Relaxed surfaces of Sc4N3 (R-3m)

Miller indices refer to the conventional cell with roughly a = 3.2 Å, c = 31.6 Å. A slab's termination, or an adsorbate's site, needn't be the most stable one. Unless it was free, the lattice is the bulk crystal's, which may come from another functional.

A (01-18) slab (15 N and 20 Sc atoms), relaxed in r2SCAN:
35
Lattice="3.2068 0 0 0 12.8553 0 0 0 24.1822" pbc="T T F"
Sc 0 2.99 7.464
N 1.603 1.627 7.578
Sc 0 6.676 7.613
N 1.603 8.049 7.594
N 1.603 11.259 7.622
Sc 0 9.718 7.69
Sc 0 12.756 7.668
N 0 0.015 9.842
Sc 1.603 1.504 9.771
N 0 6.425 9.76
N 0 9.65 9.837
Sc 1.603 4.983 9.857
Sc 1.603 8.105 9.872
Sc 1.603 11.227 9.867
N 1.603 4.824 12.036
Sc 0 12.745 12.038
Sc 0 3.366 12.144
Sc 0 6.491 12.096
N 1.603 8.055 12.091
Sc 0 9.62 12.087
N 1.603 11.287 12.147
N 0 3.241 14.34
Sc 1.603 4.884 14.315
N 0 6.461 14.345
Sc 1.603 8.006 14.31
Sc 1.603 11.128 14.326
Sc 1.603 1.752 14.411
N 0 9.686 14.422
Sc 0 3.355 16.514
Sc 0 6.393 16.492
N 1.603 1.628 16.604
N 1.603 4.852 16.56
N 1.603 8.062 16.588
Sc 0 9.435 16.569
Sc 0 0.265 16.719

A (0 1 -1 11) slab (18 N and 24 Sc atoms), relaxed in r2SCAN:
42
Lattice="3.2068 0 0 1.6034 14.6324 0 0 0 26.1234" pbc="T T F"
Sc 1.603 5.453 7.454
N 3.207 6.795 7.638
Sc 1.603 8.428 7.989
N 3.207 9.957 8.152
Sc 1.603 11.428 8.422
N 3.207 13.155 8.61
Sc 1.603 14.533 8.675
Sc 3.207 3.348 9.387
N 1.603 4.809 9.499
Sc 3.207 6.473 9.898
N 1.603 8.006 10.096
Sc 3.207 9.561 10.362
N 1.603 11.199 10.587
Sc 3.207 12.679 10.738
Sc 1.603 1.424 11.383
N 3.207 2.887 11.507
Sc 1.603 4.522 11.851
N 3.207 6.069 12.078
Sc 1.603 7.621 12.315
N 3.207 9.268 12.611
Sc 1.603 10.722 12.733
Sc 1.603 14.121 13.39
N 1.603 0.943 13.512
Sc 3.207 2.59 13.808
N 1.603 4.142 14.046
Sc 3.207 5.689 14.273
N 1.603 7.324 14.617
Sc 3.207 8.787 14.74
Sc 3.207 12.164 15.385
N 1.603 13.645 15.537
Sc 1.603 0.65 15.761
N 3.207 2.205 16.027
Sc 1.603 3.738 16.225
N 3.207 5.402 16.625
Sc 1.603 6.863 16.736
Sc 1.603 10.311 17.449
N 3.207 11.688 17.514
Sc 1.603 13.416 17.702
N 1.603 0.254 17.971
Sc 3.207 1.783 18.135
N 1.603 3.417 18.486
Sc 3.207 4.758 18.669

A (01-15) slab (12 N and 16 Sc atoms), relaxed in r2SCAN:
28
Lattice="3.2068 0 0 1.6034 11.482 0 0 0 24.5722" pbc="T T F"
Sc 3.207 3.282 7.486
N 1.603 1.979 7.873
Sc 3.207 0.352 8.303
N 3.207 10.373 8.563
Sc 1.603 8.873 8.902
N 3.207 7.263 9.142
Sc 1.603 5.888 9.322
Sc 1.603 2.365 10.037
N 3.207 0.912 10.423
Sc 3.207 10.782 10.751
N 1.603 9.24 11.029
Sc 3.207 7.715 11.334
N 1.603 6.054 11.586
Sc 3.207 4.678 11.968
Sc 3.207 1.206 12.604
N 3.207 11.313 12.986
Sc 1.603 9.651 13.238
N 3.207 8.126 13.543
Sc 1.603 6.584 13.821
N 3.207 4.972 14.149
Sc 1.603 3.519 14.535
Sc 3.207 11.478 15.251
N 1.603 10.103 15.431
Sc 3.207 8.494 15.67
N 1.603 6.993 16.009
Sc 3.207 5.532 16.269
N 1.603 3.905 16.699
Sc 3.207 2.602 17.086
